Relaxed point defects in ZnBeSiO4 (R-3)

Each is one defect in a periodic cell, named by the atoms that it adds and removes. Nearby atoms may have rearranged, and its site needn't be the most stable one. Unless it was free, the lattice is the bulk crystal's, which may come from another functional.

One O vacancy (Be12O47Si12Zn12, charge +2), loosely relaxed in r2SCAN:
83
Lattice="6.5467 3.7797 -5.8929 -6.5467 3.7797 -5.8929 0 7.5595 5.8929" pbc="T T T"
O -1.872 6.343 -9.305
O 1.709 6.869 -9.312
O -0.096 9.444 -9.307
Be -1.085 9.88 -8.066
Be -1.569 5.433 -8.048
Be 2.718 7.259 -7.922
Be 1.529 9.716 -6.664
O -0.171 10.028 -6.674
Be 1.103 5.173 -6.628
O -2.082 6.151 -6.625
O 2.261 6.474 -6.611
Be -2.651 7.803 -6.628
O 0.144 5.389 -5.385
O -1.956 8.557 -5.409
O 1.901 8.836 -5.382
O -1.867 3.762 -5.305
Si -1.474 5.348 -5.316
Si 2.657 7.396 -5.279
O 4.264 7.748 -5.299
Si -1.134 9.969 -5.331
O -2.266 11.141 -5.305
Zn 5.479 6.252 -5.059
Zn -1.693 12.976 -5.092
O 4.301 4.693 -4.894
O -4.601 5.09 -4.942
O 0.277 12.826 -4.928
O -1.951 6.005 -3.902
O 2.235 6.662 -3.909
O -0.298 9.965 -3.936
O -0.166 2.423 -3.713
Zn 1.078 5.098 -3.721
Zn -2.253 7.85 -3.709
Zn 1.67 9.845 -3.74
O 4.446 9.946 -3.731
O 2.262 11.754 -3.554
O 2.285 3.607 -3.53
Si 3.872 3.976 -3.502
Si -5.24 4.88 -3.497
Si 1.05 12.837 -3.519
Si -1.121 2.32 -2.37
O -2.288 3.484 -2.386
O 4.676 7.53 -2.422
Si 5.036 9.13 -2.405
Si -3.901 11.197 -2.379
O -2.31 11.541 -2.345
Zn 2.749 7.27 -2.161
O 0.153 12.701 -2.157
O 4.274 4.845 -2.148
O -4.459 5.063 -2.089
Zn -1.616 5.282 -2.109
Zn -1.036 10.113 -2.135
O -2.269 8.527 -1.984
O 1.978 9.079 -1.989
O 0.324 5.151 -1.934
O -0.321 2.374 -0.963
O 4.625 9.831 -1.011
O -4.331 10.381 -1.05
Zn 1.619 2.199 -0.76
Zn -5.535 8.846 -0.821
Zn 3.851 11.637 -0.784
O -4.274 7.387 -0.691
Si 1.177 5.216 -0.562
Si -2.683 7.759 -0.607
Si 1.517 9.767 -0.592
O 1.938 11.347 -0.615
O 2.268 3.996 -0.469
O -1.905 6.337 -0.518
O 2.022 6.6 -0.512
O -0.108 9.723 -0.504
Be -1.586 5.431 0.744
Be 2.659 7.372 0.717
O -2.283 8.658 0.733
Zn -3.696 10.88 0.66
O 0.177 5.228 0.773
O 2.101 8.995 0.752
Be -1.031 9.927 0.765
Be 0.857 5.749 2.086
O 2.185 6.595 2.139
Be -2.639 7.843 2.173
Be 1.542 9.731 2.182
O 0.13 5.39 3.373
O -1.959 8.494 3.437
O 1.872 8.834 3.456

One O vacancy (Be12O47Si12Zn12, charge +1, atomic moments summing to 0.5 μB), loosely relaxed in r2SCAN:
83
Lattice="6.5467 3.7797 -5.8929 -6.5467 3.7797 -5.8929 0 7.5595 5.8929" pbc="T T T"
O -1.879 6.313 -9.318
O 1.765 6.886 -9.299
O -0.087 9.444 -9.295
O 0.18 5.191 -8.047
Be -1.55 5.411 -8.048
Be -1.074 9.868 -8.045
Be 2.757 7.284 -7.906
Be 1.103 5.191 -6.624
O -2.074 6.154 -6.645
O 2.295 6.477 -6.601
Be -2.625 7.809 -6.619
Be 1.511 9.701 -6.626
O -0.193 9.965 -6.642
O 0.146 5.419 -5.378
O 1.906 8.817 -5.352
O -1.856 3.802 -5.273
Si -1.479 5.406 -5.295
Si 2.682 7.39 -5.259
O 4.285 7.742 -5.268
O -2.024 8.53 -5.341
Si -1.175 9.906 -5.294
O -2.277 11.126 -5.313
Zn 5.504 6.249 -5.055
Zn -1.656 12.936 -5.104
O 4.336 4.677 -4.897
O -4.605 5.087 -4.947
O 0.313 12.883 -4.927
O -1.988 6.111 -3.933
O 2.273 6.642 -3.894
O -0.283 10.017 -3.941
Zn -3.13 7.778 -3.781
O -0.156 2.44 -3.715
Zn 1.081 5.102 -3.723
Zn 1.66 9.876 -3.742
O 4.484 9.955 -3.719
O 2.298 3.614 -3.557
Si 3.89 3.961 -3.508
Si -5.217 4.917 -3.485
O 2.283 11.771 -3.543
Si 1.079 12.867 -3.513
Si -1.109 2.361 -2.365
O -2.25 3.546 -2.358
O 4.686 7.528 -2.405
Si 5.078 9.124 -2.407
Si -3.883 11.202 -2.39
O -2.285 11.513 -2.329
O 4.299 4.83 -2.156
Zn -1.621 5.421 -2.184
Zn 2.76 7.292 -2.152
Zn -1.115 9.946 -2.197
O -4.454 5.071 -2.065
O 0.309 5.164 -1.951
O -2.315 8.433 -2.023
O 1.982 9.097 -1.995
O -4.329 10.402 -1.053
O -0.3 2.369 -0.961
O 4.666 9.84 -1.015
Zn 1.641 2.197 -0.767
Zn -5.5 8.845 -0.826
Zn 3.86 11.633 -0.786
O 2.277 3.997 -0.564
Si 1.174 5.206 -0.586
O -4.284 7.365 -0.597
Si -2.685 7.744 -0.61
Si 1.502 9.783 -0.604
O 1.94 11.36 -0.616
O -1.894 6.328 -0.494
O 2.005 6.602 -0.524
O -0.123 9.743 -0.529
Be 2.643 7.372 0.712
O -2.265 8.667 0.725
O 2.086 9.004 0.737
Zn -3.677 10.887 0.655
O 0.201 5.171 0.761
Be -1.548 5.425 0.754
Be -1.032 9.954 0.752
Be 1.019 5.513 2.097
O 2.184 6.628 2.132
Be -2.614 7.861 2.171
Be 1.554 9.737 2.172
O 0.166 5.34 3.371
O -1.965 8.54 3.44
O 1.909 8.851 3.447

One Zn vacancy (Be12O48Si12Zn11, charge -2), loosely relaxed in r2SCAN:
83
Lattice="6.5467 3.7797 -5.8929 -6.5467 3.7797 -5.8929 0 7.5595 5.8929" pbc="T T T"
O -1.874 6.32 -9.297
O 1.978 6.551 -9.336
O -0.144 9.717 -9.259
Be -1.531 5.415 -8.057
Be 2.623 7.319 -8.087
Be -1.103 9.949 -8.121
Be 1.15 5.153 -6.671
O 2.253 6.478 -6.678
Be -2.656 7.805 -6.657
Be 1.521 9.674 -6.671
O -2.004 6.17 -6.64
O -0.201 10.039 -6.633
O 0.174 5.291 -5.422
O -2.03 8.568 -5.393
O 1.816 8.747 -5.427
O -1.938 3.793 -5.314
Si -1.447 5.355 -5.318
Si 2.723 7.363 -5.336
O 4.242 7.797 -5.343
Si -1.171 9.95 -5.31
O -2.273 11.161 -5.245
Zn -3.836 3.476 -5.085
Zn -1.646 13.004 -5.106
O 4.284 4.697 -4.866
O -4.581 5.258 -4.883
O 0.302 12.725 -4.917
O -1.825 6.084 -3.921
O 2.223 6.664 -3.946
O -0.327 9.936 -3.921
O -0.202 2.447 -3.759
Zn -2.727 7.817 -3.754
Zn 1.63 9.694 -3.771
Zn 1.109 5.078 -3.741
O 4.5 9.939 -3.713
O -4.307 10.285 -3.695
O 2.266 11.524 -3.598
O 2.289 3.573 -3.518
Si 3.896 3.982 -3.52
Si -5.13 5.961 -3.517
O -4.616 7.539 -3.542
Si 1.15 12.718 -3.536
O -2.313 3.577 -2.461
Si -1.176 2.388 -2.401
Si 5.058 9.154 -2.371
Si -3.916 11.169 -2.351
O 4.597 7.594 -2.292
O -2.318 11.535 -2.308
O -4.471 5.176 -2.182
Zn 2.719 7.216 -2.17
O 0.195 12.629 -2.188
O 4.266 4.845 -2.148
Zn -1.606 5.324 -2.112
Zn -1.085 10.054 -2.15
O 0.354 5.233 -1.958
O -2.24 8.473 -1.976
O 1.907 9.013 -1.97
O -0.377 2.443 -1.053
O 4.644 9.911 -0.996
O -4.326 10.416 -0.972
Zn -5.472 8.819 -0.803
Zn 1.429 2.173 -0.71
Zn 3.964 11.791 -0.736
O 2.266 3.959 -0.583
Si 1.177 5.18 -0.56
O -4.229 7.347 -0.608
Si -2.637 7.731 -0.587
Si 1.516 9.772 -0.59
O 2.003 11.325 -0.647
O -1.82 6.34 -0.493
O 2.055 6.556 -0.479
O -0.116 9.797 -0.503
O -2.239 8.629 0.743
Be -1.086 9.954 0.749
O 0.22 5.162 0.773
Be -1.514 5.331 0.75
Be 2.642 7.32 0.779
O 2.052 8.968 0.76
Be 1.087 5.152 2.172
Be -2.637 7.787 2.166
Be 1.512 9.717 2.201
O 0.139 5.35 3.435
O -2.032 8.561 3.39
O 1.844 8.801 3.462

One Zn vacancy (Be12O48Si12Zn11, charge -1, atomic moments summing to 0.9 μB), loosely relaxed in r2SCAN:
83
Lattice="6.5467 3.7797 -5.8929 -6.5467 3.7797 -5.8929 0 7.5595 5.8929" pbc="T T T"
O -1.85 6.34 -9.307
O 1.984 6.548 -9.337
O -0.178 9.725 -9.29
Be -1.523 5.419 -8.062
Be 2.614 7.321 -8.094
Be -1.12 9.945 -8.11
Be 1.138 5.143 -6.671
O 2.261 6.465 -6.678
Be 1.523 9.681 -6.678
O -2.007 6.172 -6.649
Be -2.657 7.796 -6.646
O -0.192 10.014 -6.635
O 0.171 5.302 -5.418
O 4.245 7.802 -5.371
O -2.038 8.562 -5.388
O 1.875 8.756 -5.425
O -1.938 3.795 -5.311
Si -1.454 5.36 -5.323
Si 2.708 7.335 -5.338
Si -1.169 9.937 -5.308
O -2.268 11.15 -5.252
Zn -3.832 3.471 -5.088
Zn -1.63 12.979 -5.098
O 4.263 4.741 -4.866
O -4.625 5.241 -4.894
O 0.313 12.713 -4.915
O -1.853 6.091 -3.932
O 2.243 6.65 -3.942
O -0.317 9.92 -3.924
Zn 1.631 9.701 -3.763
O -0.198 2.462 -3.747
Zn 1.092 5.073 -3.736
Zn -2.744 7.832 -3.741
O 4.507 9.929 -3.713
O -4.309 10.286 -3.694
O 2.279 11.521 -3.589
O 2.304 3.58 -3.543
Si 3.903 3.986 -3.5
Si -5.145 5.953 -3.526
O -4.639 7.528 -3.543
Si 1.16 12.713 -3.534
Si -1.186 2.399 -2.409
O -2.318 3.586 -2.441
Si 5.064 9.156 -2.36
Si -3.914 11.173 -2.352
O 4.6 7.594 -2.291
O -2.318 11.546 -2.324
O -4.501 5.169 -2.19
Zn 2.717 7.229 -2.157
Zn -1.084 10.06 -2.152
O 0.201 12.625 -2.187
O 4.268 4.852 -2.142
Zn -1.615 5.352 -2.136
O 0.343 5.223 -1.958
O -2.233 8.471 -1.97
O 1.915 9.019 -1.967
O -0.395 2.459 -1.035
O 4.646 9.913 -0.984
O -4.32 10.42 -0.974
Zn -5.462 8.825 -0.801
Zn 1.429 2.168 -0.718
Zn 3.952 11.776 -0.743
O 2.258 3.95 -0.594
Si 1.176 5.178 -0.564
O -4.226 7.343 -0.607
Si -2.634 7.731 -0.583
Si 1.519 9.769 -0.585
O 2.015 11.327 -0.63
O -1.827 6.328 -0.489
O 2.053 6.551 -0.479
O -0.111 9.809 -0.503
O -2.228 8.625 0.747
Be -1.084 9.958 0.747
O 0.219 5.157 0.772
Be -1.475 5.357 0.758
Be 2.645 7.313 0.78
O 2.053 8.964 0.764
Be 1.084 5.162 2.176
Be -2.628 7.784 2.167
Be 1.515 9.713 2.193
O 0.142 5.354 3.441
O -2.018 8.557 3.4
O 1.835 8.808 3.466

One Be vacancy (Be11O48Si12Zn12, charge -2), loosely relaxed in r2SCAN:
83
Lattice="6.5467 3.7797 -5.8929 -6.5467 3.7797 -5.8929 0 7.5595 5.8929" pbc="T T T"
O -0.021 9.512 -9.481
O -1.927 6.317 -9.339
O 2.038 6.55 -9.311
Be -1.558 5.433 -8.073
Be 2.642 7.338 -8.066
Be 1.102 5.135 -6.68
O -2.02 6.171 -6.656
O 2.242 6.483 -6.659
Be -2.675 7.827 -6.686
Be 1.554 9.749 -6.631
O 0.033 10.297 -6.471
O -1.95 8.609 -5.478
O 0.156 5.303 -5.43
O 1.864 8.79 -5.391
Si -1.097 10.011 -5.366
O -1.932 3.806 -5.257
Si -1.47 5.376 -5.32
Si 2.646 7.376 -5.317
O 4.231 7.793 -5.337
O -2.272 11.172 -5.305
Zn -3.841 3.406 -5.122
Zn -1.618 12.986 -5.134
O 4.195 4.712 -4.89
O -4.349 5.277 -4.898
Zn 5.385 6.32 -4.887
O 0.323 12.827 -4.912
O -1.798 6.15 -3.93
O 2.219 6.645 -3.94
O -0.367 9.946 -3.891
Zn -2.699 7.915 -3.811
O -0.229 2.42 -3.68
O 2.193 3.51 -3.659
Zn 1.076 5.086 -3.737
Zn 1.573 9.666 -3.695
O -4.269 10.257 -3.714
O 2.241 11.517 -3.599
Si 3.777 3.938 -3.525
Si -5.012 5.928 -3.536
O -4.594 7.538 -3.513
Si 1.159 12.744 -3.534
O 4.603 7.734 -2.537
Si 5.072 9.23 -2.42
Si -1.192 2.373 -2.333
O -2.268 3.603 -2.332
Si -3.925 11.126 -2.346
O -2.339 11.549 -2.296
O 3.964 4.784 -2.182
O -4.417 5.185 -2.161
Zn -1.607 5.403 -2.151
O 0.181 12.658 -2.2
Zn 2.958 7.008 -2.125
Zn -1.086 10.09 -2.129
O -2.186 8.479 -1.999
O 0.342 5.115 -1.939
O 1.89 8.924 -1.947
O 4.66 9.942 -1.008
O -4.326 10.345 -0.986
O -0.396 2.321 -0.929
Zn -5.568 8.639 -0.822
Zn 3.827 11.692 -0.779
Zn 1.532 2.122 -0.72
O 1.934 11.277 -0.674
O -4.139 7.363 -0.606
Si -2.584 7.777 -0.596
Si 1.477 9.699 -0.595
O 2.238 3.918 -0.486
Si 1.166 5.144 -0.543
O -1.755 6.38 -0.5
O 2.035 6.514 -0.483
O -0.148 9.785 -0.468
O -2.235 8.677 0.749
O 0.189 5.109 0.789
Be -1.509 5.45 0.767
Be 2.652 7.297 0.758
O 2.002 8.904 0.762
Be -1.1 9.97 0.791
O -1.999 6.287 2.128
Be 1.101 5.15 2.201
Be -2.661 7.83 2.15
Be 1.46 9.652 2.178
O 0.162 5.463 3.425
O -2.098 8.594 3.424
O 1.807 8.756 3.464

One Be vacancy (Be11O48Si12Zn12, charge -1, atomic moments summing to 0.9 μB), loosely relaxed in r2SCAN:
83
Lattice="6.5467 3.7797 -5.8929 -6.5467 3.7797 -5.8929 0 7.5595 5.8929" pbc="T T T"
O -0.095 9.673 -9.437
O -1.909 6.33 -9.334
O 2.031 6.547 -9.301
Be -1.556 5.432 -8.075
Be 2.633 7.323 -8.054
Be 1.096 5.132 -6.666
O -2.041 6.165 -6.657
Be -2.669 7.824 -6.683
O 2.237 6.479 -6.646
Be 1.546 9.755 -6.598
O 0.022 10.284 -6.483
O -1.945 8.599 -5.476
O 0.145 5.32 -5.41
O 1.863 8.79 -5.371
Si -1.09 10.001 -5.358
O -1.946 3.803 -5.279
Si -1.48 5.374 -5.323
Si 2.644 7.378 -5.31
O 4.231 7.799 -5.348
O -2.267 11.163 -5.323
Zn -3.845 3.4 -5.109
Zn -1.609 12.97 -5.118
Zn 5.381 6.314 -5.004
O 4.243 4.7 -4.897
O -4.582 5.226 -4.873
O 0.324 12.818 -4.899
O -1.89 6.119 -3.94
O 2.257 6.636 -3.925
O -0.355 9.943 -3.888
Zn -2.682 7.933 -3.801
O -0.229 2.432 -3.691
O 2.208 3.517 -3.668
Zn 1.083 5.086 -3.731
Zn 1.582 9.662 -3.669
O -4.269 10.253 -3.717
O 2.246 11.516 -3.584
Si 3.788 3.943 -3.526
Si -5.021 5.971 -3.484
O -4.597 7.551 -3.505
Si 1.156 12.736 -3.519
O 4.654 7.714 -2.589
Si -1.196 2.379 -2.35
Si 5.1 9.25 -2.427
Si -3.921 11.129 -2.353
O -2.28 3.602 -2.334
O -2.338 11.552 -2.312
O 3.971 4.806 -2.185
Zn -1.599 5.401 -2.16
O 0.177 12.654 -2.184
O -4.473 5.18 -2.147
Zn 3.012 6.963 -2.113
Zn -1.084 10.097 -2.129
O -2.195 8.488 -1.997
O 0.341 5.111 -1.941
O 1.96 8.911 -1.936
O 4.661 9.911 -1.012
O -4.332 10.364 -0.985
O -0.387 2.337 -0.943
Zn 1.549 2.129 -0.762
Zn -5.541 8.673 -0.795
Zn 3.824 11.671 -0.788
O 1.936 11.274 -0.662
O -4.143 7.362 -0.603
Si -2.585 7.776 -0.598
Si 1.494 9.688 -0.596
O 2.243 3.912 -0.48
Si 1.17 5.142 -0.548
O -1.754 6.38 -0.508
O 2.047 6.507 -0.49
O -0.134 9.764 -0.482
O -2.236 8.675 0.749
O 0.193 5.107 0.787
Be -1.503 5.453 0.754
Be 2.657 7.297 0.754
O 2.016 8.9 0.765
Be -1.095 9.963 0.775
O -1.999 6.274 2.129
Be -2.668 7.838 2.15
Be 1.114 5.179 2.19
Be 1.466 9.655 2.165
O 0.178 5.449 3.431
O -2.081 8.583 3.426
O 1.807 8.757 3.45

One Si vacancy (Be12O48Si11Zn12, charge -4), loosely relaxed in r2SCAN:
83
Lattice="6.5467 3.7797 -5.8929 -6.5467 3.7797 -5.8929 0 7.5595 5.8929" pbc="T T T"
O -1.931 6.365 -9.398
O 2.013 6.605 -9.329
O -0.113 9.587 -9.337
Be -0.921 9.93 -8.154
Be -1.506 5.501 -8.112
Be 2.692 7.298 -8.022
O -1.937 6.287 -6.77
Be 0.961 5.147 -6.664
Be -2.651 7.837 -6.677
Be 1.704 9.574 -6.702
O 2.226 6.368 -6.616
O -0.185 9.957 -6.641
O -0.045 5.274 -5.479
O -2.091 8.548 -5.366
O -1.918 3.678 -5.265
Si -1.808 5.357 -5.333
Si 2.641 7.3 -5.309
O 4.237 7.688 -5.291
O 1.791 8.686 -5.318
Si -1.192 9.895 -5.335
O -2.273 11.149 -5.317
O -3.627 5.416 -5.196
Zn -3.882 3.507 -5.101
Zn -1.515 12.952 -5.144
O 4.23 4.733 -4.952
Zn 5.605 6.247 -4.986
O 0.409 12.78 -5.016
O -1.679 6.152 -3.869
O 2.221 6.566 -3.913
O -0.35 9.966 -3.938
Zn 0.818 5.145 -3.766
Zn -3.058 7.508 -3.754
Zn 1.606 9.768 -3.763
O 4.342 9.89 -3.719
O 2.216 3.674 -3.627
Si 3.819 4.023 -3.559
Si 1.165 12.787 -3.587
O 2.277 11.581 -3.509
O -4.694 8.025 -3.133
Si -3.89 11.269 -2.378
Si -1.062 2.245 -2.339
O -2.197 3.376 -2.328
O 4.678 7.61 -2.325
Si 4.98 9.212 -2.345
O -2.277 11.57 -2.339
O 0.169 12.707 -2.27
O 4.179 4.881 -2.199
Zn 2.795 7.172 -2.168
Zn -1.175 9.97 -2.181
Zn -1.989 5.316 -2.13
O 1.881 8.974 -1.998
O -4.018 5.029 -1.86
O 0.213 5.156 -1.925
O -2.237 8.397 -1.907
Zn -5.222 8.659 -1.247
O 4.428 9.861 -0.964
O -4.327 10.467 -1.035
O -0.231 2.236 -0.944
Zn 3.721 11.717 -0.793
O 1.836 11.305 -0.69
Zn 1.702 2.185 -0.633
O 2.232 4.05 -0.585
Si 1.097 5.22 -0.577
Si 1.452 9.724 -0.626
O 1.958 6.614 -0.504
Si -2.594 7.688 -0.512
O -0.165 9.685 -0.516
O -1.778 6.302 -0.425
O -4.173 7.276 -0.414
Be 2.63 7.387 0.739
O 2.055 9.011 0.73
O 0.165 5.162 0.792
Be -1.551 5.35 0.786
O -2.195 8.578 0.826
Be -1.084 9.916 0.779
O 2.167 6.741 2.14
Be 1.038 5.386 2.213
Be -2.64 7.775 2.195
Be 1.549 9.771 2.171
O -0.141 9.913 2.186
O 0.004 5.728 3.44
O -1.91 8.411 3.456
O 1.955 8.946 3.462

One Si vacancy (Be12O48Si11Zn12, charge -3, atomic moments summing to 0.9 μB), loosely relaxed in r2SCAN:
83
Lattice="6.5467 3.7797 -5.8929 -6.5467 3.7797 -5.8929 0 7.5595 5.8929" pbc="T T T"
O -1.903 6.346 -9.385
O 1.984 6.619 -9.337
O -0.005 9.875 -9.328
Be -1.506 5.467 -8.1
Be -0.957 10.021 -8.096
Be 2.691 7.288 -8.027
O -1.935 6.276 -6.767
Be 0.979 5.132 -6.663
Be -2.606 7.832 -6.685
Be 1.709 9.575 -6.697
O 2.248 6.36 -6.618
O -0.208 9.979 -6.629
O -0.021 5.267 -5.477
O -2.096 8.538 -5.35
O -1.922 3.685 -5.274
Si -1.775 5.359 -5.324
Si 2.633 7.306 -5.313
O 4.228 7.713 -5.294
O 1.786 8.693 -5.318
Si -1.203 9.89 -5.309
O -2.296 11.131 -5.295
O -3.618 5.434 -5.211
Zn -3.875 3.522 -5.095
Zn -1.567 12.931 -5.134
Zn 5.607 6.318 -5.028
O 0.379 12.769 -4.999
O 4.361 4.742 -4.931
O -1.673 6.158 -3.861
O 2.245 6.549 -3.92
O -0.353 9.962 -3.923
Zn 0.839 5.127 -3.769
Zn -3.071 7.487 -3.773
Zn 1.6 9.779 -3.765
O 4.364 9.906 -3.724
O 2.274 3.676 -3.626
Si 3.875 4.013 -3.562
Si 1.163 12.783 -3.575
O 2.285 11.588 -3.519
O -4.808 7.838 -3.198
Si -3.905 11.22 -2.37
Si -1.049 2.261 -2.349
O -2.199 3.38 -2.331
O 4.632 7.617 -2.309
Si 4.963 9.219 -2.341
O -2.296 11.541 -2.325
O 0.171 12.679 -2.26
O 4.318 4.889 -2.229
Zn 2.736 7.195 -2.175
Zn -1.182 9.945 -2.17
Zn -1.99 5.313 -2.137
O -2.339 8.411 -1.959
O 1.894 8.995 -2
O -4.035 5.026 -1.865
O 0.213 5.145 -1.935
Zn -5.366 8.706 -1.049
O 4.443 9.878 -0.956
O -4.353 10.445 -1.015
O -0.21 2.262 -0.95
Zn 3.748 11.741 -0.78
Zn 1.747 2.195 -0.687
O 1.869 11.297 -0.658
O 2.268 4.065 -0.644
Si 1.101 5.209 -0.594
Si 1.458 9.72 -0.615
O 1.943 6.611 -0.506
Si -2.632 7.706 -0.537
O -0.163 9.677 -0.524
O -1.796 6.329 -0.45
O -4.212 7.293 -0.441
O 2.054 8.984 0.738
O 0.159 5.136 0.777
Be -1.563 5.38 0.769
Be 2.611 7.35 0.751
O -2.211 8.595 0.798
Be -1.082 9.926 0.772
Be 0.989 5.333 2.209
O 2.172 6.626 2.165
Be -2.631 7.793 2.185
Be 1.569 9.764 2.163
O -0.127 9.94 2.178
O 1.941 8.898 3.435
O 0.007 5.654 3.459
O -1.891 8.42 3.452

One interstitial O atom (Be12O49Si12Zn12, charge -2), loosely relaxed in r2SCAN:
85
Lattice="6.5467 3.7797 -5.8929 -6.5467 3.7797 -5.8929 0 7.5595 5.8929" pbc="T T T"
O -1.857 6.24 -9.296
O 2.072 6.61 -9.295
O -0.21 9.831 -9.294
Be -1.503 5.27 -8.069
Be 2.734 7.402 -8.069
Be -1.229 10.009 -8.068
O -2.034 6.109 -6.669
O 2.272 6.525 -6.668
O -0.238 10.047 -6.668
Be 1.111 5.238 -6.634
Be -2.565 7.76 -6.634
Be 1.457 9.684 -6.635
O 0.12 5.373 -5.37
O -1.952 8.549 -5.369
O 1.832 8.759 -5.37
O -1.942 3.761 -5.288
Si -1.507 5.334 -5.313
Si 2.677 7.368 -5.311
O 4.256 7.779 -5.286
Si -1.173 9.979 -5.312
O -2.318 11.141 -5.289
Zn -3.841 3.481 -5.095
Zn 5.454 6.277 -5.092
Zn -1.611 12.926 -5.097
O 4.408 4.617 -4.876
O -4.753 5.218 -4.877
O 0.35 12.854 -4.876
O -2.091 6.032 -3.986
O 2.361 6.516 -3.984
O -0.278 10.138 -3.984
Zn 1.121 5.02 -3.758
Zn -2.751 7.859 -3.751
Zn 1.636 9.801 -3.755
O -0.168 2.471 -3.702
O 4.494 9.96 -3.702
O -4.324 10.253 -3.705
O 2.351 3.549 -3.535
Si 3.948 3.904 -3.493
Si -5.137 5.975 -3.492
O -4.642 7.534 -3.537
O 2.302 11.6 -3.535
Si 1.195 12.804 -3.491
O -0.019 7.569 -2.645
Si -1.16 2.481 -2.359
Si 4.984 9.09 -2.363
Si -3.82 11.108 -2.362
O -2.214 3.698 -2.314
Zn -1.14 6.002 -2.269
Zn 1.891 7.36 -2.274
O 4.451 7.572 -2.316
Zn -0.786 9.338 -2.264
O -2.238 11.407 -2.313
O 4.344 4.774 -2.152
O -4.58 5.195 -2.153
O 0.241 12.711 -2.152
O 0.432 4.895 -1.921
O -2.531 8.526 -1.915
O 2.094 9.27 -1.919
O -0.319 2.341 -0.966
O 4.688 9.895 -0.972
O -4.365 10.45 -0.969
Zn 1.618 2.129 -0.795
Zn -5.514 8.876 -0.797
Zn 3.9 11.676 -0.795
O 2.36 3.912 -0.487
Si 1.224 5.087 -0.526
O -1.896 6.359 -0.483
O 1.986 6.521 -0.488
O -4.341 7.344 -0.484
Si -2.755 7.735 -0.523
O -0.09 9.806 -0.482
Si 1.532 9.859 -0.524
O 1.985 11.429 -0.484
Be -1.529 5.425 0.748
Be 2.613 7.303 0.744
Be -1.083 9.952 0.749
O 0.19 5.073 0.77
O -2.247 8.64 0.771
O 2.06 8.969 0.771
Be 1.065 5.152 2.201
Be -2.613 7.845 2.203
Be 1.556 9.685 2.202
O 0.083 5.28 3.431
O -2.011 8.63 3.434
O 1.934 8.771 3.434

One interstitial O atom (Be12O49Si12Zn12, charge -1, atomic moments summing to 0.8 μB), loosely relaxed in r2SCAN:
85
Lattice="6.5467 3.7797 -5.8929 -6.5467 3.7797 -5.8929 0 7.5595 5.8929" pbc="T T T"
O -1.874 6.253 -9.302
O 2.072 6.589 -9.302
O -0.197 9.843 -9.3
Be -1.502 5.312 -8.072
Be 2.702 7.385 -8.072
Be -1.198 9.989 -8.069
O -2.038 6.114 -6.676
O 2.274 6.52 -6.675
O -0.235 10.053 -6.673
Be 1.11 5.222 -6.637
Be -2.581 7.767 -6.638
Be 1.471 9.693 -6.638
O 0.127 5.374 -5.376
O -1.958 8.544 -5.379
O 1.829 8.765 -5.377
O -1.938 3.764 -5.287
Si -1.499 5.336 -5.328
Si 2.673 7.376 -5.326
O 4.254 7.784 -5.283
Si -1.176 9.97 -5.324
O -2.318 11.136 -5.285
Zn -3.846 3.482 -5.098
Zn 5.453 6.275 -5.095
Zn -1.608 12.931 -5.099
O 4.387 4.633 -4.882
O -4.735 5.226 -4.883
O 0.346 12.825 -4.883
O -2.041 6.05 -3.989
O 2.325 6.55 -3.986
O -0.289 10.077 -3.982
O -0.174 2.464 -3.701
Zn 1.105 5.046 -3.74
Zn -2.728 7.861 -3.742
Zn 1.623 9.772 -3.738
O 4.504 9.961 -3.702
O -4.329 10.26 -3.702
O 2.336 3.566 -3.542
Si 3.931 3.919 -3.498
Si -5.122 5.977 -3.498
O -4.625 7.535 -3.541
O 2.292 11.577 -3.543
Si 1.191 12.784 -3.498
O 0.005 7.55 -2.598
Si -1.161 2.462 -2.362
Si 5.001 9.113 -2.36
Si -3.845 11.117 -2.361
O -2.21 3.71 -2.31
O 4.446 7.578 -2.309
O -2.24 11.408 -2.31
O 4.334 4.796 -2.158
O -4.564 5.191 -2.158
Zn -1.354 5.658 -2.228
Zn 2.346 7.333 -2.221
Zn -0.981 9.718 -2.217
O 0.228 12.695 -2.159
O 0.408 4.914 -1.921
O -2.482 8.528 -1.923
O 2.083 9.23 -1.921
O -0.326 2.337 -0.971
O 4.688 9.899 -0.971
O -4.365 10.448 -0.972
Zn 1.615 2.146 -0.795
Zn -5.502 8.861 -0.797
Zn 3.881 11.677 -0.795
O 2.348 3.932 -0.502
Si 1.21 5.105 -0.533
O -1.864 6.363 -0.487
O 1.973 6.54 -0.485
O -4.312 7.34 -0.509
Si -2.728 7.741 -0.535
O -0.102 9.778 -0.484
Si 1.523 9.835 -0.533
O 1.968 11.407 -0.505
O 0.194 5.076 0.775
Be -1.516 5.432 0.762
Be 2.603 7.313 0.762
O -2.246 8.635 0.772
O 2.052 8.968 0.775
Be -1.085 9.94 0.763
Be 1.071 5.142 2.2
Be -2.629 7.842 2.2
Be 1.556 9.698 2.201
O 0.087 5.253 3.434
O -2.042 8.643 3.434
O 1.948 8.788 3.437
